Relaxed crystal structures

GaRuCl7 (P-1), relaxed in r2SCAN+rVV10:
{"group": "P-1", "cell": {"a": 7.111, "b": 8.626, "c": 7.6, "alpha": 73.29, "beta": 103.58, "gamma": 90.11}, "sites": [["Ru", "2i", 0.2478, 0.9985, 0.9901], ["Ga", "2i", 0.3227, 0.3439, 0.2902], ["Cl", "2i", 0.1811, 0.9285, 0.7281], ["Cl", "2i", 0.3196, 0.0665, 0.2795], ["Cl", "2i", 0.9702, 0.1844, 0.8816], ["Cl", "2i", 0.4713, 0.1841, 0.8815], ["Cl", "2i", 0.2506, 0.4929, 1.0026], ["Cl", "2i", 0.1076, 0.3396, 0.4465], ["Cl", "2i", 0.6173, 0.3414, 0.4439]]}

Cs2RuCl7 (Fm-3m), relaxed in r2SCAN+rVV10:
{"group": "Fm-3m", "cell": {"a": 10.666}, "sites": [["Cs", "8c", 0.25, 0.25, 0.25], ["Ru", "4a", 0, 0, 0], ["Cl", "4b", 0.5, 0.5, 0.5], ["Cl", "24e", 0.218, 0, 0]]}

AlRuCl7 (P-1), relaxed in r2SCAN+rVV10:
{"group": "P-1", "cell": {"a": 7.098, "b": 8.564, "c": 7.629, "alpha": 73.08, "beta": 103.41, "gamma": 90.14}, "sites": [["Ru", "2i", 0.2472, 0.9979, 0.9885], ["Al", "2i", 0.323, 0.3362, 0.2907], ["Cl", "2i", 0.182, 0.9259, 0.7298], ["Cl", "2i", 0.3193, 0.0682, 0.2794], ["Cl", "2i", 0.9701, 0.1854, 0.88], ["Cl", "2i", 0.4711, 0.1852, 0.8804], ["Cl", "2i", 0.2521, 0.4899, 0.0104], ["Cl", "2i", 0.112, 0.338, 0.4449], ["Cl", "2i", 0.6123, 0.3403, 0.4406]]}

ZrRuCl8 (P-1), relaxed in r2SCAN+rVV10:
{"group": "P-1", "cell": {"a": 7.059, "b": 6.955, "c": 12.237, "alpha": 115.82, "beta": 97.89, "gamma": 74.17}, "sites": [["Ru", "2i", 0.2504, -0.0049, 0.994], ["Zr", "2i", 0.3276, 0.9118, 0.3575], ["Cl", "2i", 0.2323, -0.1137, 0.7959], ["Cl", "2i", 0.2659, 1.119, 0.2075], ["Cl", "2i", 0.9382, 0.2485, 0.0182], ["Cl", "2i", 0.4366, 0.2485, 0.0207], ["Cl", "2i", 0.5649, 0.1997, 0.4753], ["Cl", "2i", 0.125, 0.6703, 0.2503], ["Cl", "2i", 0.6166, 0.6888, 0.2392], ["Cl", "2i", 0.0761, 0.223, 0.4644]]}

Cs2RuCl6 (I4/mmm), relaxed in r2SCAN+rVV10:
{"group": "I4/mmm", "cell": {"a": 7.263, "c": 9.834}, "sites": [["Ru", "2a", 0, 0, 0], ["Cs", "4d", 0, 0.5, 0.25], ["Cl", "4e", 0, 0, 0.2354], ["Cl", "8h", 0.2296, 0.2296, 0]]}
